Relaxed structures from a DFT study of RhCl adsorbed on Rh(111) precovered with 6.0 O per nm²

They can include metastable forms and reference structures, such as a clean host or a free molecule. Learned potentials proposed many of the starting structures, and made any amorphous part.

A slab (ClO6Rh65), relaxed in rev-vdW-DF2 with the first 32 atoms held:
72
Lattice="10.7803 0 0 -5.3901 9.336 0 0 0 22.5" pbc="T T F"
Rh 0 1.556 6
Rh 2.695 1.556 6
Rh 5.39 1.556 6
Rh 8.085 1.556 6
Rh -1.347 3.89 6
Rh 1.347 3.89 6
Rh 4.043 3.89 6
Rh 6.738 3.89 6
Rh -2.695 6.224 6
Rh 0 6.224 6
Rh 2.695 6.224 6
Rh 5.39 6.224 6
Rh -4.043 8.558 6
Rh -1.348 8.558 6
Rh 1.348 8.558 6
Rh 4.043 8.558 6
Rh 1.347 0.778 8.2
Rh 4.043 0.778 8.2
Rh 6.738 0.778 8.2
Rh 9.433 0.778 8.2
Rh 0 3.112 8.2
Rh 2.695 3.112 8.2
Rh 5.39 3.112 8.2
Rh 8.085 3.112 8.2
Rh -1.347 5.446 8.2
Rh 1.347 5.446 8.2
Rh 4.043 5.446 8.2
Rh 6.738 5.446 8.2
Rh -2.695 7.78 8.2
Rh 0 7.78 8.2
Rh 2.695 7.78 8.2
Rh 5.39 7.78 8.2
Rh 8.076 0.011 10.324
Rh 0.005 4.667 10.344
Rh 5.381 9.332 10.34
Rh 1.35 2.332 10.396
Rh 4.033 2.33 10.405
Rh 6.723 2.331 10.364
Rh 9.417 2.328 10.41
Rh -2.689 4.675 10.387
Rh 2.693 4.659 10.358
Rh 5.395 4.66 10.363
Rh -4.032 7.002 10.407
Rh -1.345 7.017 10.365
Rh 1.368 7.012 10.358
Rh 4.048 7.009 10.354
Rh -2.697 9.332 10.363
Rh -0.007 9.334 10.415
Rh -1.324 3.905 12.522
Rh 0.075 6.239 12.468
Rh -0.013 1.581 12.566
Rh 1.307 3.894 12.624
Rh 4.007 3.931 12.579
Rh 6.761 3.909 12.575
Rh -2.763 6.231 12.628
Rh 2.692 6.197 12.578
Rh 5.369 6.244 12.615
Rh 1.359 8.498 12.58
Rh -4.151 8.551 12.586
Rh 4.002 8.581 12.563
Rh 2.685 1.564 12.703
Rh 5.368 1.585 12.654
Rh 8.113 1.58 12.724
Rh -1.327 8.487 12.755
O 1.221 0.751 13.859
O 4.068 0.776 13.908
O 6.719 2.458 13.878
O 4.024 5.468 13.863
O 2.671 9.226 13.858
O -2.104 7.185 14.22
Rh -1.006 5.618 14.57
Cl 0.694 4.103 14.966

A slab (ClO6Rh65), relaxed in rev-vdW-DF2 with the first 32 atoms held:
72
Lattice="10.7803 0 0 -5.3901 9.336 0 0 0 22.5" pbc="T T F"
Rh 0 1.556 6
Rh 2.695 1.556 6
Rh 5.39 1.556 6
Rh 8.085 1.556 6
Rh -1.347 3.89 6
Rh 1.347 3.89 6
Rh 4.043 3.89 6
Rh 6.738 3.89 6
Rh -2.695 6.224 6
Rh 0 6.224 6
Rh 2.695 6.224 6
Rh 5.39 6.224 6
Rh -4.043 8.558 6
Rh -1.348 8.558 6
Rh 1.348 8.558 6
Rh 4.043 8.558 6
Rh 1.347 0.778 8.2
Rh 4.043 0.778 8.2
Rh 6.738 0.778 8.2
Rh 9.433 0.778 8.2
Rh 0 3.112 8.2
Rh 2.695 3.112 8.2
Rh 5.39 3.112 8.2
Rh 8.085 3.112 8.2
Rh -1.347 5.446 8.2
Rh 1.347 5.446 8.2
Rh 4.043 5.446 8.2
Rh 6.738 5.446 8.2
Rh -2.695 7.78 8.2
Rh 0 7.78 8.2
Rh 2.695 7.78 8.2
Rh 5.39 7.78 8.2
Rh 2.689 4.665 10.346
Rh -4.037 7.003 10.337
Rh 1.354 6.983 10.338
Rh 2.694 9.327 10.345
Rh 0.003 0 10.355
Rh 2.688 0 10.364
Rh 1.344 2.342 10.434
Rh 4.038 2.336 10.362
Rh 6.74 2.333 10.408
Rh -1.347 2.35 10.373
Rh -2.694 4.67 10.354
Rh 0.001 4.66 10.394
Rh 5.396 4.659 10.387
Rh -1.307 6.998 10.39
Rh 4.035 6.988 10.41
Rh 0 9.33 10.352
Rh 5.41 6.232 12.52
Rh -2.688 6.295 12.457
Rh 1.349 8.541 12.54
Rh -0.005 1.509 12.598
Rh 2.667 1.514 12.597
Rh 5.381 1.522 12.607
Rh 8.059 1.493 12.585
Rh 6.678 3.81 12.641
Rh 4.046 3.892 12.558
Rh -4.054 8.511 12.62
Rh -1.382 8.568 12.589
Rh 4.063 8.553 12.572
Rh 1.321 3.801 12.706
Rh -1.443 3.894 12.696
Rh -0.044 6.268 12.708
Rh 2.761 6.255 12.726
O 9.426 0.748 13.856
O 4.027 0.763 13.864
O -0.059 4.639 13.867
O 2.782 4.581 13.861
O 1.348 7.139 13.868
O 7.836 3.897 14.218
Rh 7.044 5.643 14.569
Cl -4.206 7.87 14.96

A slab (ClO6Rh65), relaxed in rev-vdW-DF2 with the first 32 atoms held:
72
Lattice="10.7803 0 0 -5.3901 9.336 0 0 0 22.5" pbc="T T F"
Rh 0 1.556 6
Rh 2.695 1.556 6
Rh 5.39 1.556 6
Rh 8.085 1.556 6
Rh -1.347 3.89 6
Rh 1.347 3.89 6
Rh 4.043 3.89 6
Rh 6.738 3.89 6
Rh -2.695 6.224 6
Rh 0 6.224 6
Rh 2.695 6.224 6
Rh 5.39 6.224 6
Rh -4.043 8.558 6
Rh -1.348 8.558 6
Rh 1.348 8.558 6
Rh 4.043 8.558 6
Rh 1.347 0.778 8.2
Rh 4.043 0.778 8.2
Rh 6.738 0.778 8.2
Rh 9.433 0.778 8.2
Rh 0 3.112 8.2
Rh 2.695 3.112 8.2
Rh 5.39 3.112 8.2
Rh 8.085 3.112 8.2
Rh -1.347 5.446 8.2
Rh 1.347 5.446 8.2
Rh 4.043 5.446 8.2
Rh 6.738 5.446 8.2
Rh -2.695 7.78 8.2
Rh 0 7.78 8.2
Rh 2.695 7.78 8.2
Rh 5.39 7.78 8.2
Rh -4.035 7.005 10.342
Rh 1.349 6.989 10.325
Rh -0.001 9.329 10.347
Rh 2.691 9.333 10.342
Rh 0.004 0.001 10.355
Rh 2.687 0.006 10.401
Rh 1.345 2.328 10.411
Rh 4.042 2.335 10.354
Rh 6.735 2.336 10.408
Rh -1.35 2.353 10.373
Rh -0.001 4.655 10.396
Rh 2.69 4.666 10.369
Rh 5.387 4.655 10.406
Rh 8.082 4.671 10.355
Rh -1.312 6.997 10.392
Rh 4.048 6.999 10.378
Rh 5.355 6.21 12.534
Rh -2.698 6.293 12.462
Rh -0.04 1.5 12.59
Rh 5.417 1.496 12.609
Rh 8.056 1.496 12.582
Rh 6.671 3.813 12.635
Rh 4.022 3.914 12.611
Rh 2.735 6.252 12.591
Rh -4.054 8.518 12.618
Rh -1.382 8.544 12.579
Rh 1.347 8.537 12.552
Rh 4.059 8.545 12.568
Rh 2.669 1.538 12.703
Rh 1.283 3.827 12.667
Rh -1.443 3.914 12.704
Rh -0.022 6.261 12.704
O 1.451 7.068 13.841
O 4.113 0.695 13.867
O 9.404 0.736 13.855
O 2.727 3.168 13.89
O -0.046 4.657 13.889
O 7.824 3.882 14.22
Rh 7.028 5.629 14.565
Cl -4.251 7.852 14.949
